Relaxed structures: Pm-3m ZrIr3(110) on F-43m BP(110)

2 cells of ZrIr3(110) on 3 of BP(110), with [1-10] along [1-1-2]; the film is strained by −0.6% and −0.6% in the plane and +0.5% along its normal. The learned potential PET-MAD placed the film on the substrate, for up to three pairs of terminations. DFT then relaxed up to 6 Å on each side of the interface, with the rest of the substrate held and the rest of the film rigid, and the same atoms of each slab alone.

The strained slab of Pm-3m ZrIr3(110) alone (30 Ir and 10 Zr atoms), relaxed in r2SCAN+rVV10:
40
Lattice="3.201 4.527 0 -6.4021 4.527 0 0 0 25.6" pbc="T T F"
Ir 1.085 1.771 6.6
Ir -2.116 4.034 6.6
Ir 2.671 4.013 6.6
Ir -0.53 6.276 6.6
Zr -1.323 1.76 7.857
Zr -4.524 4.024 7.857
Ir 0.278 4.024 7.897
Ir -2.924 6.287 7.897
Ir 1.08 1.762 9.265
Ir -2.121 4.026 9.265
Ir 2.676 4.021 9.265
Ir -0.525 6.284 9.265
Ir -1.323 1.76 10.664
Ir -4.524 4.023 10.664
Zr 0.278 4.024 10.686
Zr -2.923 6.287 10.686
Ir 1.077 1.76 12.057
Ir -2.124 4.024 12.057
Ir 2.679 4.023 12.059
Ir -0.522 6.287 12.059
Zr -1.323 1.76 13.459
Zr -4.524 4.023 13.459
Ir 0.276 4.023 13.459
Ir -2.925 6.286 13.459
Ir 1.073 1.751 14.853
Ir -2.128 4.014 14.853
Ir 2.685 4.03 14.852
Ir -0.517 6.293 14.852
Zr 0.278 4.023 16.225
Zr -2.923 6.287 16.225
Ir -1.323 1.759 16.293
Ir -4.524 4.022 16.293
Ir 1.077 1.754 17.703
Ir -2.124 4.017 17.703
Ir 2.682 4.024 17.703
Ir -0.519 6.287 17.703
Ir 0.277 4.02 18.898
Ir -2.924 6.283 18.898
Zr -1.32 1.758 18.983
Zr -4.521 4.021 18.983

The interface (42 B, 30 Ir, 42 P and 10 Zr atoms), relaxed in r2SCAN+rVV10:
124
Lattice="3.201 4.527 0 -6.4021 4.527 0 0 0 50.4" pbc="T T F"
P 0 1.087 7.539
P -3.201 5.614 7.539
P 0 5.614 7.539
B -1.599 2.029 8.01
B -4.801 6.556 8.01
B -1.599 6.556 8.01
B 0 0.004 9.257
P -4.801 3.427 9.28
P -1.6 3.427 9.28
P 1.601 3.427 9.28
B -3.201 4.531 9.257
B 0 4.531 9.257
P 0.001 1.128 10.877
B -1.599 2.262 10.89
P -3.2 5.655 10.877
P 0.001 5.655 10.877
B -4.801 6.789 10.89
B -1.6 6.789 10.89
B 0 0 12.484
P -4.802 3.395 12.484
P -1.601 3.395 12.484
P 1.601 3.395 12.484
B -3.201 4.527 12.484
B 0 4.527 12.484
P 0 1.132 14.084
B -1.6 2.264 14.084
B 1.6 2.263 14.084
P -3.201 5.659 14.084
P 0 5.659 14.084
B -1.601 6.79 14.084
B 0 0 15.685
P -4.802 3.395 15.685
P -1.601 3.395 15.685
P 1.601 3.395 15.685
B -3.201 4.527 15.685
B 0 4.527 15.685
P 0 1.132 17.285
B -1.6 2.264 17.285
B 1.6 2.263 17.285
P -3.201 5.659 17.285
P 0 5.659 17.285
B -1.601 6.79 17.285
B 0 0 18.886
P -4.802 3.395 18.886
P -1.601 3.395 18.886
P 1.601 3.395 18.886
B -3.201 4.527 18.886
B 0 4.527 18.886
P 0 1.132 20.486
B -1.6 2.264 20.486
B 1.6 2.263 20.486
P -3.201 5.659 20.486
P 0 5.659 20.486
B -1.601 6.79 20.486
B 0 0 22.087
P -4.802 3.395 22.087
P -1.601 3.395 22.087
P 1.601 3.395 22.087
B -3.201 4.527 22.087
B 0 4.527 22.087
P 0.004 1.138 23.696
B -1.597 2.269 23.689
B 1.605 2.27 23.687
P -3.208 5.655 23.699
P 0.004 5.666 23.677
B -1.606 6.786 23.685
B 0.003 0.019 25.311
P -1.598 3.412 25.29
P 1.612 3.404 25.286
B -3.212 4.512 25.307
B 0.012 4.532 25.261
P -1.613 7.915 25.289
P 0.006 1.19 26.922
B -1.586 2.303 26.892
P -3.226 5.622 26.94
P 0.02 5.677 26.853
B -1.621 6.715 26.854
B -4.787 6.799 26.878
B 0.043 4.497 28.317
P -1.64 7.938 28.344
B 0.018 0.032 28.453
P 1.667 3.413 28.473
P -1.643 3.365 28.593
B -3.263 4.469 28.555
Ir -1.413 1.798 30.368
Ir -4.788 4.326 30.425
Zr -3.199 6.532 30.44
Zr 0.097 4.105 30.628
Ir -2.359 4.198 31.817
Ir -0.693 6.498 31.762
Ir 0.883 1.897 31.896
Ir 2.499 4.199 31.894
Zr -1.543 1.954 33.236
Ir -3.088 6.434 33.184
Zr -4.707 4.178 33.279
Ir 0.054 4.217 33.27
Ir 0.882 1.939 34.627
Ir -2.32 4.198 34.638
Ir 2.488 4.208 34.628
Ir -0.721 6.471 34.635
Ir -1.516 1.944 36.033
Ir -4.717 4.208 36.033
Zr 0.086 4.208 36.033
Zr -3.115 6.472 36.033
Ir 0.886 1.945 37.433
Ir -2.315 4.208 37.433
Ir 2.488 4.208 37.435
Ir -0.713 6.472 37.435
Zr -1.514 1.947 38.827
Zr -4.715 4.21 38.827
Ir 0.087 4.207 38.819
Ir -3.114 6.47 38.819
Ir 0.894 1.954 40.218
Ir -2.307 4.217 40.218
Ir 2.482 4.198 40.217
Ir -0.719 6.461 40.217
Ir -1.51 1.944 41.645
Ir -4.711 4.208 41.645
Zr 0.09 4.21 41.64
Zr -3.111 6.473 41.64
Ir 0.877 1.922 42.874
Ir -2.324 4.185 42.874
Ir 2.506 4.229 42.871
Ir -0.695 6.492 42.871

The strained slab of Pm-3m ZrIr3(110) alone (30 Ir and 10 Zr atoms), relaxed in r2SCAN+rVV10:
40
Lattice="3.201 4.527 0 -6.4021 4.527 0 0 0 25.6" pbc="T T F"
Zr 0.083 4.25 6.632
Zr -3.118 6.513 6.631
Ir -1.518 1.987 6.705
Ir -4.719 4.25 6.705
Ir 0.875 1.976 7.895
Ir -2.326 4.239 7.895
Ir 2.491 4.261 7.895
Ir -0.71 6.525 7.895
Ir 0.082 4.25 9.294
Ir -3.119 6.513 9.294
Zr -1.518 1.987 9.392
Zr -4.719 4.25 9.393
Ir 0.886 1.991 10.749
Ir 2.48 4.246 10.749
Ir -2.315 4.255 10.749
Ir -0.721 6.509 10.748
Ir -1.519 1.987 12.143
Ir -4.72 4.25 12.143
Zr 0.083 4.251 12.143
Zr -3.118 6.514 12.143
Ir 0.883 1.988 13.543
Ir -2.318 4.251 13.543
Ir 2.484 4.251 13.545
Ir -0.717 6.514 13.545
Zr -1.518 1.989 14.937
Ir 0.084 4.249 14.929
Zr -4.719 4.253 14.937
Ir -3.117 6.513 14.929
Ir 0.89 1.996 16.328
Ir 2.478 4.24 16.327
Ir -2.311 4.26 16.328
Ir -0.723 6.504 16.327
Ir -1.514 1.987 17.755
Ir -4.715 4.25 17.755
Zr 0.086 4.252 17.75
Zr -3.115 6.516 17.75
Ir 0.873 1.964 18.984
Ir -2.328 4.228 18.984
Ir 2.502 4.271 18.982
Ir -0.699 6.535 18.982
